Relaxed structures: amorphous Ge27Sb22Se42Te9

A learned potential made each cell by melting and quenching, and DFT then relaxed it at 0 K.

A cell of the glass, with its volume free (Ge27Sb22Se42Te9), relaxed in r2SCAN+rVV10:
100
Lattice="14.3473 0 0 0 14.3473 0 0 0 14.3473" pbc="T T T"
Se 7.9 5.604 0.163
Se 7.691 1.22 0.356
Se 8.299 11.859 0.439
Se 1.794 4.709 0.503
Ge 3.114 13.379 0.516
Se 11.368 13.467 0.728
Ge 5.72 4.723 0.771
Se 5.982 8.802 0.779
Ge 5.626 2.25 1.001
Se 12.316 4.946 1.049
Se 0.162 8.241 1.102
Sb 10.134 3.14 1.232
Sb 9.954 8.063 1.231
Sb 14.34 3.275 1.806
Se 11.522 10.104 1.757
Sb 0.703 13.246 1.791
Ge 1.527 6.544 1.96
Te 4.926 13.034 2.375
Se 3.515 7.66 2.549
Sb 7.664 9.259 2.675
Ge 5.043 5.845 2.866
Se 1.644 11.105 2.968
Ge 11.177 14.078 3.025
Ge 12.501 6.228 3.155
Se 11.678 1.989 3.386
Ge 12.35 8.761 3.514
Sb 5.152 1.909 3.637
Se 8.966 13.467 3.621
Se 1.538 0.443 3.803
Se 7.614 2.823 3.898
Se 0.402 5.644 3.88
Te 7.279 6.711 3.925
Se 3.962 4.235 4.216
Se 12.586 12.639 4.312
Ge 3.088 12.668 4.374
Se 11.074 5.115 4.711
Se 10.461 8.925 5.022
Sb 0.21 9.146 4.987
Ge 8.349 0.895 5.078
Ge 14.067 14.157 5.484
Te 5.355 10.554 5.603
Se 6.402 14.151 5.942
Ge 11.237 7.001 6.173
Se 3.402 6.908 6.28
Sb 12.775 2.053 6.695
Se 13.531 7.287 6.726
Sb 3.022 9.414 6.713
Se 9.984 1.266 6.795
Se 1.266 3.087 6.907
Se 0.848 12.566 6.941
Sb 3.063 1.14 7.14
Sb 5.842 6.498 7.145
Sb 13.264 10.759 7.105
Se 7.074 3.545 7.513
Te 9.26 12.263 7.521
Ge 6.373 9.191 7.629
Te 9.412 6.808 7.972
Ge 5.176 2.284 8.345
Se 12.502 4.44 8.406
Sb 6.855 0.158 8.523
Ge 11.781 12.712 8.535
Sb 1.82 4.973 8.744
Se 12.673 0.769 8.932
Ge 8.769 2.423 8.917
Ge 10.212 4.557 9.099
Se 4.343 9.429 9.135
Sb 8.565 10.098 9.117
Se 5.087 12.632 9.191
Sb 0.502 9.622 9.254
Sb 4.707 6.864 9.787
Sb 2.214 1.096 9.94
Sb 3.81 3.485 10.24
Te 12.738 8.044 10.368
Ge 6.935 11.663 10.517
Ge 12.714 3.166 10.657
Se 7.144 7.195 10.789
Se 11.387 11.933 10.836
Ge 13.277 10.556 11.185
Te 0.742 4.512 11.351
Se 10.896 5.02 11.433
Sb 4.407 14.262 11.444
Se 7.5 3.31 11.499
Se 8.08 13.48 11.462
Se 2.013 8.023 11.997
Se 10.655 1.226 12.065
Se 5.645 10.484 12.132
Se 0.706 13.204 12.237
Ge 6.82 5.453 12.376
Ge 14.226 6.891 12.509
Ge 2.932 12.214 12.59
Ge 9.604 3.313 12.758
Te 9.495 8.643 12.88
Se 4.581 5.506 13.169
Sb 13.987 11.274 13.631
Ge 7.397 10.014 13.675
Ge 6.712 13.464 13.664
Te 3.484 1.554 13.97
Se 13.97 1.835 13.986
Sb 2.105 9.717 13.972
Ge 11.64 1.318 14.243

A cell of the glass, with its volume free (Ge27Sb22Se42Te9), relaxed in r2SCAN+rVV10:
100
Lattice="14.3127 0 0 0 14.3127 0 0 0 14.3127" pbc="T T T"
Sb 6.03 11.324 0.033
Ge 11.97 7.159 0.085
Ge 6.777 7.448 0.101
Se 4.344 8.55 0.07
Ge 5.234 0.604 0.935
Sb 1.177 1.733 1.084
Ge 10.031 4.948 1.162
Se 11.129 2.803 1.268
Sb 9.912 10.154 1.304
Te 3.856 12.656 1.449
Sb 9.977 13.065 1.389
Se 0.903 8.373 1.909
Se 7.867 4.773 2.011
Sb 13.343 14.166 2.021
Se 11.242 6.657 2.333
Sb 3.241 7.23 2.308
Sb 13.411 3.584 2.367
Se 12.058 10.043 2.848
Se 2.811 2.605 3.016
Se 6.43 0.667 3.17
Te 7.138 9.322 3.238
Sb 8.773 2.419 3.879
Se 12.806 1.493 4.044
Ge 8.351 6.748 4.022
Ge 9.499 12.833 3.994
Te 0.074 12.537 4.118
Ge 4.367 1.234 4.246
Ge 0.281 8.021 4.216
Te 1.303 5.601 4.317
Sb 4.132 9.169 4.424
Ge 11.79 11.733 4.531
Se 6.01 5.711 4.594
Te 10.669 4.414 4.911
Ge 0.614 0.727 5.223
Sb 12.007 8.09 5.251
Sb 8.032 10.982 5.327
Se 9.644 0.388 5.443
Te 3.508 13.404 5.381
Se 1.696 9.483 5.459
Ge 6.849 3.596 5.559
Se 4.749 2.647 6.145
Ge 4.439 6.994 6.064
Ge 5.919 12.535 6.133
Se 8.744 7.757 6.533
Se 12.079 10.371 6.5
Sb 2.303 5.595 6.949
Se 13.765 3.619 6.953
Se 4.984 10.746 7.453
Ge 0.015 0.18 7.631
Se 12.579 7.052 7.569
Te 0.958 12.046 7.613
Se 7.109 14.046 7.587
Sb 11.285 4.25 7.661
Se 7.808 4.034 7.765
Ge 7.581 6.408 8.053
Sb 0.824 8.031 8.092
Se 10.434 1.792 8.234
Se 5.35 7.095 8.321
Ge 9.838 8.803 8.715
Se 1.836 1.285 8.769
Se 10.964 12.655 8.86
Ge 12.173 0.429 9.037
Sb 5.049 0.177 9.052
Sb 3.365 11.756 9.215
Sb 0.18 3.128 9.435
Se 8.05 10.593 9.353
Se 3.031 9.067 9.684
Sb 5.499 3.002 9.795
Sb 13.568 10.494 10.015
Se 8.694 6.941 10.097
Se 2.118 4.71 10.257
Ge 0.623 6.582 10.401
Se 12.723 5.662 10.622
Ge 6.837 8.85 10.785
Sb 9.753 11.801 11.038
Se 7.578 2.221 11.077
Sb 11.305 9.3 11.26
Ge 1.516 9.817 11.448
Ge 12.245 1.133 11.468
Ge 6.089 0.282 11.63
Se 10.784 2.99 11.946
Se 4.849 11.647 12.034
Te 3.981 2.01 12.114
Ge 13.731 12.174 12.138
Se 1.427 13.418 12.251
Ge 12.822 4.112 12.45
Se 14.237 2.151 12.471
Ge 3.671 6.812 12.535
Se 1.066 7.681 12.517
Se 6.419 5.712 12.565
Se 11.787 13.511 12.812
Se 7.923 9.27 12.993
Ge 2.636 11.404 13.255
Se 10.075 6.07 13.354
Ge 11.864 9.652 13.802
Te 7.542 13.855 13.946
Sb 5.258 3.844 14.003
Se 2.954 5.019 14.152
Se 13.885 10.871 14.167
Se 13.705 5.392 14.255

A cell of the glass, with its volume free (Ge27Sb22Se42Te9), relaxed in r2SCAN+rVV10:
100
Lattice="14.2946 0 0 0 14.2946 0 0 0 14.2946" pbc="T T T"
Se 9.325 11.907 0.037
Se 12.336 9.045 0.07
Se 14.26 5.533 0.444
Sb 6.87 4.036 0.778
Sb 2.797 13.867 1.218
Sb 3.473 4.301 1.499
Se 10.522 5.964 1.459
Sb 7.997 8.09 1.523
Se 2.422 10.051 1.668
Se 0.006 1.653 1.824
Sb 12.264 3.974 1.789
Ge 5.29 8.038 1.899
Se 13.291 12.504 1.884
Ge 12.526 10.281 2.084
Se 6.494 11.964 2.212
Ge 1.431 5.849 2.288
Sb 7.997 14.176 2.347
Ge 8.962 4.406 2.411
Se 10.165 2.377 2.522
Se 5.397 5.623 2.74
Ge 1.552 8.249 2.995
Se 10.414 10.567 3.089
Sb 2.513 12.027 3.449
Se 3.387 2.582 3.543
Ge 1.021 2.65 3.721
Se 13.588 8.792 3.658
Se 6.71 1.631 3.758
Ge 5.074 11.404 4.064
Se 0.384 4.904 4.249
Sb 9.852 13.682 4.535
Sb 5.263 8.739 4.551
Te 8.468 5.496 4.824
Ge 11.105 6.466 4.934
Ge 10.379 9.024 4.961
Se 2.711 8.25 5.082
Se 0.305 1.021 5.314
Se 8.07 9.573 5.389
Se 11.892 3.681 5.605
Ge 0.734 10.556 5.736
Ge 8.333 11.91 5.941
Sb 2.742 0.25 5.999
Sb 8.117 1.194 5.992
Sb 4.015 4.731 5.95
Se 12.77 11.917 5.982
Te 5.845 12.695 6.232
Ge 9.614 3.476 6.309
Se 5.318 2.633 6.685
Ge 11.255 10.301 7.009
Se 1.941 4.007 7.403
Se 10.862 6.987 7.367
Ge 12.921 2.594 7.634
Se 5.638 6.058 7.638
Se 0.482 8.856 7.602
Te 2.152 12.296 7.617
Te 10.925 0.756 7.857
Se 4.61 9.693 7.918
Sb 13.762 13.371 8.093
Te 9.4 11.605 8.326
Sb 3.112 1.905 8.416
Ge 10.055 4.968 8.373
Ge 6.718 3.887 8.666
Ge 12.915 9.737 8.749
Sb 13.657 6.012 8.929
Sb 3.619 7.533 8.858
Ge 6.717 9.323 9.27
Se 7.428 0.36 9.404
Se 11.94 4.076 9.637
Se 0.776 1.288 9.77
Ge 9.419 1.865 9.861
Se 8.503 5.793 10.015
Se 13.324 11.712 10.041
Te 12.322 7.945 10.557
Se 5.375 3.711 10.689
Se 5.95 11.366 10.675
Se 5.461 7.451 10.77
Ge 4.955 1.312 10.889
Te 1.281 5.23 10.888
Se 2.227 9.287 11.005
Sb 8.173 13.135 11.383
Se 10.541 0.359 11.54
Se 2.906 12.709 11.619
Ge 1.751 0.475 11.789
Se 9.149 9.139 12.022
Ge 4.158 8.78 12.322
Sb 0.789 7.499 12.435
Sb 9.584 5.524 12.465
Se 3.181 2.023 12.79
Sb 11.082 10.731 12.772
Se 13.998 0.138 13.001
Se 8.591 3.099 13.026
Ge 5.644 10.681 12.962
Te 6.354 0.301 13.182
Se 12.114 3.284 13.501
Sb 7.103 6.479 13.593
Ge 4.412 12.785 13.596
Ge 0.354 2.829 13.835
Ge 10.393 1.437 13.853
Ge 7.887 9.987 13.948
Te 3.189 7.121 14.061
Sb 0.731 12.281 14.2

A cell of the glass, with its volume free (Ge27Sb22Se42Te9), relaxed in r2SCAN+rVV10:
100
Lattice="14.2375 0 0 0 14.2375 0 0 0 14.2375" pbc="T T T"
Sb 8.167 3.339 0.188
Se 0.484 6.078 0.469
Sb 6.728 6.821 0.545
Se 1.968 13.474 0.454
Se 3.437 2.89 0.936
Se 7.842 0.755 0.966
Se 9.569 8.49 1.047
Se 10.575 12.222 1.129
Sb 13.097 0.699 1.423
Sb 2.211 7.839 1.357
Se 0.742 10.006 1.435
Sb 12.116 9.342 1.514
Ge 4.133 12.936 1.452
Se 11.124 5.133 1.583
Ge 12.936 6.763 1.914
Se 14.21 2.935 2.084
Sb 4.833 10.398 2.208
Se 7.256 11.294 2.318
Sb 5.55 3.594 2.394
Se 4.971 6.135 2.435
Se 10.999 1.286 2.965
Se 4.156 0.261 3.319
Te 13.966 13.092 3.435
Ge 12.343 3.627 3.632
Te 8.472 4.127 3.938
Se 13.884 6.13 4.044
Se 10.347 7.734 4.196
Sb 1.566 1.559 4.482
Ge 6.717 12.395 4.552
Ge 12.264 0.246 4.814
Se 2.443 11.391 4.754
Se 11.014 10.913 4.857
Ge 4.716 3.611 5.037
Se 2.396 4.022 5.097
Sb 7.849 6.602 5.051
Se 8.663 13.887 5.087
Ge 4.144 13.118 5.42
Ge 12.265 7.154 5.564
Se 5.468 8.982 5.847
Se 13.366 2.062 5.885
Ge 7.442 10.416 5.91
Ge 10.681 12.955 5.987
Sb 13.776 9.488 6.098
Sb 8.509 2.425 6.237
Se 5.321 5.708 6.242
Ge 9.724 9.24 6.203
Te 5.804 1.595 6.397
Ge 3.398 10.096 6.456
Se 2.646 0.595 6.647
Se 11.365 5.402 6.919
Se 1.784 8.395 7.036
Ge 9.193 6.444 7.499
Te 13.814 13.024 7.768
Ge 7.36 13.824 8.1
Se 3.984 11.634 8.23
Se 8.145 4.208 8.411
Ge 0.624 1.238 8.482
Se 0.466 4.465 8.458
Ge 5.813 4.909 8.544
Te 8.092 11.244 8.465
Sb 10.951 12.659 8.637
Se 9.607 0.774 8.702
Te 12.514 9.741 8.657
Se 4.292 3.125 9.114
Se 3.081 6.779 9.646
Ge 2.434 4.509 9.763
Ge 13.88 7.622 9.784
Sb 9.385 8.009 10.028
Sb 0.587 11.601 10.031
Te 6.225 8.841 10.055
Se 11.63 6.406 10.207
Sb 3.555 10.003 10.239
Se 6.195 0.057 10.342
Se 12.892 1.628 10.401
Te 2.236 14.131 10.353
Ge 5.301 6.466 10.481
Ge 13.612 4.035 10.697
Ge 8.474 1.26 10.956
Te 10.642 10.229 11.681
Se 1.593 3.858 11.865
Se 0.043 8.622 11.988
Sb 6.669 12.308 12.032
Se 9.459 13.496 11.994
Se 8.762 6.521 12.106
Se 4.079 11.716 12.101
Sb 0.314 0.734 12.277
Sb 13.36 12.347 12.416
Se 6.395 3.325 12.477
Se 10.099 2.979 12.634
Ge 11.136 6.511 12.565
Sb 4.719 5.669 13.041
Sb 4.381 1.714 13.08
Ge 12.18 8.685 13.117
Se 3.464 8.227 13.28
Sb 12.21 4.269 13.527
Ge 1.477 11.298 13.534
Ge 5.64 9.327 13.981
Ge 5.88 13.947 14.12
Ge 10.223 0.146 14.153
Sb 8.892 10.684 14.161

A cell of the glass, with its volume free (Ge27Sb22Se42Te9), relaxed in r2SCAN+rVV10:
100
Lattice="14.3311 0 0 0 14.3311 0 0 0 14.3311" pbc="T T T"
Se 8.589 0.621 0.166
Sb 13.516 11.124 0.404
Sb 11.584 2.764 0.621
Ge 8.216 6.899 0.805
Ge 6.894 10.15 0.876
Se 0.079 5.718 0.993
Se 4.926 8.582 0.957
Se 10.685 7.707 1.113
Ge 5.431 13.812 1.176
Ge 14.154 3.337 1.309
Ge 3.136 12.49 1.596
Sb 0.683 9.124 1.789
Ge 11.013 5.327 1.898
Se 8.609 4.769 2.045
Ge 9.995 14.137 2.14
Se 1.337 13.912 2.451
Se 4.317 2.641 2.599
Se 10.4 11.143 2.562
Sb 12.868 12.547 2.841
Sb 2.823 6.093 3.019
Se 11.224 1.781 3.086
Sb 3.011 10.191 3.11
Te 6.124 11.379 3.173
Se 0.305 2.921 3.639
Sb 10.89 8.755 3.589
Ge 6.201 3.813 3.696
Se 8.204 0.006 3.966
Ge 2.636 3.599 3.958
Se 5.191 6.216 4.186
Te 8.2 8.334 4.237
Se 11.489 5.806 4.271
Se 13.562 10.724 4.648
Te 0.959 7.276 4.747
Sb 8.471 11.72 4.665
Sb 1.574 13.935 5.022
Ge 1.535 11.256 5.102
Te 4.346 13.928 5.23
Ge 9.535 1.721 5.297
Sb 9.083 5.773 5.254
Ge 3.568 3.118 6.326
Se 5.951 3.558 6.262
Se 10.971 0.014 6.406
Ge 4.259 7.16 6.422
Sb 0.525 5.115 6.594
Se 10.616 10.836 6.615
Se 11.61 3.682 6.762
Ge 4.866 10.581 7
Ge 7.303 1.563 7.103
Se 7.046 11.815 7.296
Ge 3.6 0.85 7.418
Se 0.207 1.893 7.496
Se 10 6.741 7.464
Sb 12.549 9.46 7.489
Ge 1.683 10.748 7.59
Ge 12.179 1.589 7.665
Se 3 5.109 7.65
Se 6.333 7.079 7.8
Se 2.094 8.384 8.172
Sb 8.667 10.026 8.469
Se 13.968 11.484 8.536
Se 13.465 6.173 8.564
Se 3.445 11.907 8.622
Se 5.576 0.823 8.734
Ge 10.599 4.731 8.773
Ge 1.577 0.296 8.854
Se 8.439 3.063 8.871
Ge 5.35 9.023 8.962
Ge 0.6 7.553 9.872
Se 11.465 9.037 9.911
Se 11.805 1.167 10.029
Sb 10.374 11.699 10.144
Te 2.696 2.338 10.395
Sb 7.998 6.226 10.613
Se 6.801 10.131 10.56
Te 8.173 13.911 10.65
Sb 13.865 2.847 10.729
Se 4.186 7.787 10.673
Sb 6.06 4.12 10.82
Ge 9.433 2.015 10.944
Sb 13.821 9.653 11.169
Se 1.516 5.927 11.461
Sb 3.87 0.063 11.586
Sb 6.297 7.928 12.198
Te 2.598 10.324 12.244
Se 1.256 13.574 12.166
Se 12.324 4.312 12.377
Ge 0.025 1.235 12.86
Te 9.839 10.989 12.873
Se 9.005 5.493 13.031
Ge 13.978 5.926 12.961
Se 13.01 8.067 13.079
Ge 8.256 13.053 13.124
Te 4.905 5.261 13.233
Sb 7.172 3.575 13.455
Se 4.728 1.223 13.648
Se 6.041 12.105 13.665
Se 12.459 0.35 13.928
Ge 1.586 11.955 14.047
Sb 2.608 8.23 14.112
Se 1.528 2.431 14.269

A cell of the glass, with its volume free (Ge27Sb22Se42Te9), relaxed in r2SCAN+rVV10:
100
Lattice="14.417 0 0 0 14.417 0 0 0 14.417" pbc="T T T"
Te 12.533 0.598 0.017
Ge 14.391 2.252 0.872
Se 7.321 3.948 1.066
Sb 0.244 6.547 1.416
Se 1.821 10.614 1.525
Se 8.245 11 1.535
Ge 0.003 12.117 1.475
Ge 6.984 1.683 1.604
Se 9.104 0.567 1.689
Ge 13.221 4.291 1.728
Se 3.381 7.164 1.653
Ge 5.763 10.342 1.714
Se 1.734 1.231 2.145
Se 12.515 11.019 2.381
Te 8.928 7.038 2.462
Sb 9.354 4.244 2.678
Ge 11.413 8.026 2.964
Se 5.05 12.38 2.974
Ge 0.442 13.863 3.121
Ge 3.028 11.309 3.469
Sb 8.643 13.115 3.46
Sb 2.153 4.1 3.625
Se 5.779 1.493 3.7
Sb 4.943 7.261 3.704
Se 12.515 3.917 3.981
Ge 4.905 4.229 3.969
Se 12.885 0.318 4.105
Sb 11.529 12.478 4.325
Ge 12.086 6.225 4.624
Se 3.24 9.233 4.659
Se 7.124 9.751 4.761
Se 1.811 12.9 4.804
Se 8.032 4.384 4.977
Se 10.682 9.312 5.126
Se 2.99 6.076 5.218
Ge 7.484 2.129 5.329
Se 9.426 0.802 5.487
Se 14.079 7.314 5.573
Sb 8.572 7.812 5.759
Sb 2.225 2.341 5.883
Ge 1.474 10.181 6.628
Se 6.888 12.786 6.587
Sb 4.443 4.039 6.679
Se 10.888 5.866 6.674
Se 13.517 11.099 6.795
Ge 12.467 8.988 6.882
Sb 4.638 14.083 6.932
Ge 6.205 10.291 7.038
Se 6.292 1.997 7.362
Sb 12.479 2.763 7.649
Se 5.009 7.587 7.619
Se 3.396 11.613 7.625
Se 10.425 12.521 7.621
Sb 0.716 3.827 7.841
Ge 13.018 6.671 7.832
Ge 8.626 14.22 7.765
Sb 12.912 14.238 7.975
Te 8.62 9.248 8.3
Se 7.782 5.238 8.429
Se 1.253 14.363 8.437
Te 1.021 8.831 8.967
Ge 3.45 8.159 9.359
Sb 6.831 7.387 9.548
Ge 4.366 14.323 9.627
Ge 1.358 2.023 9.724
Sb 2.383 12.482 10.022
Se 3.728 2.152 10.134
Sb 9.695 2.029 10.213
Ge 10.416 12.424 10.206
Se 3.543 6.015 10.419
Se 4.749 9.918 10.449
Se 11.897 10.403 10.357
Sb 12.167 3.411 10.489
Se 12.326 14.207 10.489
Ge 8.256 4.262 10.551
Sb 11.373 6.267 10.562
Se 6.527 14.101 10.689
Se 6.198 3.699 11.627
Ge 14.293 1.564 11.774
Te 8.062 10.201 11.817
Se 9.146 6.058 11.89
Ge 6.761 1.475 12.276
Ge 2.686 6.498 12.598
Sb 10.776 9.909 12.606
Se 9.111 1.348 12.678
Te 1.802 14.102 12.68
Ge 4.602 9.366 12.791
Ge 12.648 6.034 12.932
Se 2.284 8.793 12.962
Se 1.337 3.157 13.43
Ge 0.602 5.467 13.379
Sb 13.859 12.729 13.365
Te 6.316 7.509 13.487
Se 10.649 12.365 13.451
Sb 7.962 12.315 13.686
Se 4.987 11.418 13.889
Te 5.245 0.836 14.301
Te 11.312 4.205 14.325
Sb 4.491 5.556 14.353
Se 12.887 7.915 14.407
